Relaxed structures: P-3m1 CaMg2As2(0001) on R-3m Bi2Se3(0001)

1 cell of CaMg2As2(0001) on 1 of Bi2Se3(0001), with [1-210] along [1-210]; the film is strained by −4.3% and −4.3% in the plane and +2.6% along its normal. The learned potential PET-MAD placed the film on the substrate, for up to three pairs of terminations. DFT then relaxed up to 6 Å on each side of the interface, with the rest of the substrate held and the rest of the film rigid, and the same atoms of each slab alone.

The interface (6 As, 6 Bi, 3 Ca, 6 Mg and 9 Se atoms), relaxed in r2SCAN+rVV10:
30
Lattice="4.1476 0 0 -2.0738 3.5919 0 0 0 64" pbc="T T F"
Se 0.008 0.007 7.55
Bi 2.08 1.204 9.088
Se 0.005 2.398 11.025
Bi 0 0 12.944
Se 2.074 1.197 14.502
Se 0 2.395 17.249
Bi 0 0 18.808
Se 2.074 1.197 20.743
Bi 0 2.395 22.679
Se 0 0 24.238
Se 2.074 1.197 26.984
Bi 0 2.395 28.543
Se 4.143 0.001 30.508
Bi 2.066 1.197 32.367
Se -0.005 2.394 33.922
Mg -0.019 2.421 36.647
As 4.133 0.024 37.536
Ca 2.062 1.22 39.323
As -0.01 2.417 41.182
Mg -0.007 0.021 42.045
Mg -0.008 2.416 43.934
As -0.007 0.021 44.804
Ca 2.066 1.219 46.63
As -0.008 2.416 48.458
Mg -0.007 0.021 49.327
Mg -0.008 2.416 51.216
As -0.007 0.021 52.088
Ca 2.065 1.222 53.887
As -0.01 2.415 55.751
Mg -0.012 0.02 56.497

The slab of R-3m Bi2Se3(0001) alone (6 Bi and 9 Se atoms), relaxed in r2SCAN+rVV10:
15
Lattice="4.1476 0 0 -2.0738 3.5919 0 0 0 40.32" pbc="T T F"
Se 0.008 0.007 6.965
Bi 2.08 1.204 8.504
Se 0.005 2.398 10.441
Bi 0 0 12.359
Se 2.074 1.197 13.918
Se 0 2.395 16.665
Bi 0 0 18.224
Se 2.074 1.197 20.159
Bi 0 2.395 22.095
Se 0 0 23.653
Se 2.074 1.197 26.4
Bi 0 2.395 27.959
Se 2.071 3.591 29.891
Bi 2.068 1.195 31.823
Se -0.003 2.392 33.37

The strained slab of P-3m1 CaMg2As2(0001) alone (6 As, 3 Ca and 6 Mg atoms), relaxed in r2SCAN+rVV10:
15
Lattice="4.1476 0 0 -2.0738 3.5919 0 0 0 33.6" pbc="T T F"
Mg -0.018 2.424 6.934
As -0.017 0.029 7.68
Ca 2.058 1.225 9.543
As -0.015 2.42 11.343
Mg -0.015 0.027 12.214
Mg -0.015 2.422 14.103
As -0.015 0.027 14.973
Ca 2.059 1.224 16.799
As -0.015 2.422 18.627
Mg -0.015 0.027 19.496
Mg -0.015 2.422 21.386
As -0.015 0.027 22.258
Ca 2.057 1.227 24.056
As -0.018 2.42 25.92
Mg 4.128 0.025 26.666
